Relaxed surfaces of ScAlO3 (R3m)

Miller indices refer to the conventional cell with roughly a = 3.2 Å, c = 17.4 Å. A slab's termination, or an adsorbate's site, needn't be the most stable one. Unless it was free, the lattice is the bulk crystal's, which may come from another functional.

A (01-15) slab (6 Al, 18 O and 6 Sc atoms), relaxed in r2SCAN with the first 12 atoms held:
30
Lattice="3.2028 0 0 1.6014 7.4443 0 0 0 27.627" pbc="T T F"
O 3.203 3.757 11.481
O 3.203 1.18 11.798
Al 1.601 0.544 12.474
Sc 3.203 3.362 13.527
O 1.601 4.804 13.49
O 1.601 2.034 13.655
O 3.203 6.902 13.972
Al 1.601 6.266 14.648
Sc 1.601 1.64 15.701
O 3.203 3.082 15.664
O 3.203 0.312 15.829
O 1.601 5.179 16.146
O 3.203 3.875 7.609
Al 1.601 3.952 8.255
O 3.203 0.702 9.205
O 1.601 5.495 9.231
Sc 3.203 6.921 9.273
O 1.601 2.813 9.688
Al 3.203 2.209 10.259
Sc 1.601 5.037 11.309
O 3.203 6.522 11.295
Al 3.203 4.604 16.744
O 3.203 6.035 17.958
O 1.601 1.355 18.094
Sc 1.601 7.322 18.106
O 3.203 3.556 18.229
Al 1.601 2.939 18.856
Sc 3.203 5.328 19.942
O 1.601 6.625 19.998
O 1.601 3.936 20.268

A (11-20) slab (7 Al, 21 O and 7 Sc atoms), relaxed in r2SCAN:
35
Lattice="5.5474 0 0 1.8491 5.835 0 0 0 24.5084" pbc="T T F"
O 2.894 4.668 6.84
O 5.515 1.898 7.344
Sc 3.807 3.09 7.46
Al 0.088 0.095 7.563
O 5.882 5.425 7.876
O 2.734 1.932 8.779
Al 4.628 5.733 9.041
Sc 6.334 2.65 9.074
O 0.958 0.177 9.2
O 4.485 3.847 9.184
Sc 3.532 2.71 10.636
O 1.695 3.901 10.557
O 3.553 0.114 10.699
O 5.419 1.853 10.702
Al 7.265 5.772 10.653
O 2.514 1.862 12.254
Sc 6.302 2.951 12.254
O 4.434 3.909 12.254
O 2.581 5.768 12.254
Al 4.417 5.785 12.254
O 3.553 0.114 13.809
O 5.419 1.853 13.807
Sc 3.532 2.71 13.873
Al 7.265 5.772 13.855
O 1.695 3.901 13.951
O 0.958 0.177 15.308
O 4.485 3.847 15.324
Sc 6.334 2.65 15.434
Al 4.628 5.733 15.468
O 2.734 1.932 15.729
O 5.882 5.425 16.632
Al 0.088 0.095 16.945
Sc 3.807 3.09 17.049
O 5.515 1.898 17.165
O 2.894 4.668 17.669

A (01-18) slab (6 Al, 18 O and 6 Sc atoms), relaxed in r2SCAN with the first 15 atoms held:
30
Lattice="3.2028 0 0 0 9.421 0 0 0 25.9721" pbc="T T F"
O 0 8.72 10.886
O 0 1.88 11.172
Sc 1.601 3.201 11.354
Al 1.601 7.946 11.397
O 0 4.613 11.65
O 1.601 6.542 12.604
O 1.601 9.123 12.89
Sc 0 1.024 13.072
Al 0 5.768 13.115
O 1.601 2.435 13.368
O 0 4.365 14.322
O 0 6.945 14.607
Al 1.601 3.59 14.833
Sc 1.601 8.267 14.79
O 0 0.257 15.086
O 0 2.66 7.478
Al 1.601 2.669 8.108
O 1.601 1.036 9.095
O 1.601 3.992 9.368
Sc 0 5.463 9.806
Al 0 0.714 9.854
O 1.601 6.694 9.949
O 1.601 2.165 15.881
O 1.601 4.736 16.278
Al 0 1.52 16.428
Sc 0 6.2 16.749
O 1.601 7.525 16.683
O 0 2.278 17.97
Sc 1.601 3.772 18.079
O 0 4.987 18.422

A (10-11) slab (6 Al, 18 O and 6 Sc atoms), relaxed in r2SCAN with the first 15 atoms held:
30
Lattice="3.2028 0 0 -1.6014 5.9077 0 0 0 31.9651" pbc="T T F"
Sc 1.601 3.538 12.493
O 1.601 0.788 12.929
O 0 2.733 13.557
Al 0 0.855 13.854
O 1.601 4.921 14.146
Sc 0 3.972 15.233
O 0 1.222 15.669
O 1.601 3.167 16.297
Al 1.601 1.289 16.594
O 0 5.355 16.886
Sc 1.601 4.406 17.972
O 1.601 1.656 18.408
O 0 3.601 19.036
Al 0 1.723 19.334
O 1.601 5.789 19.625
O 1.601 0.283 8.062
Al 1.601 5.67 8.506
O 1.601 3.916 8.801
Sc 0 3.076 9.745
O 0 0.442 10.251
O 1.601 2.315 10.895
Al 1.601 0.446 11.086
O 0 4.483 11.405
Sc 0 4.833 20.723
O 0 2.125 21.076
Al 1.601 2.162 21.896
O 1.601 3.99 21.904
O 1.601 0.536 22.541
Sc 1.601 5.187 23.672
O 0 4.457 24.423
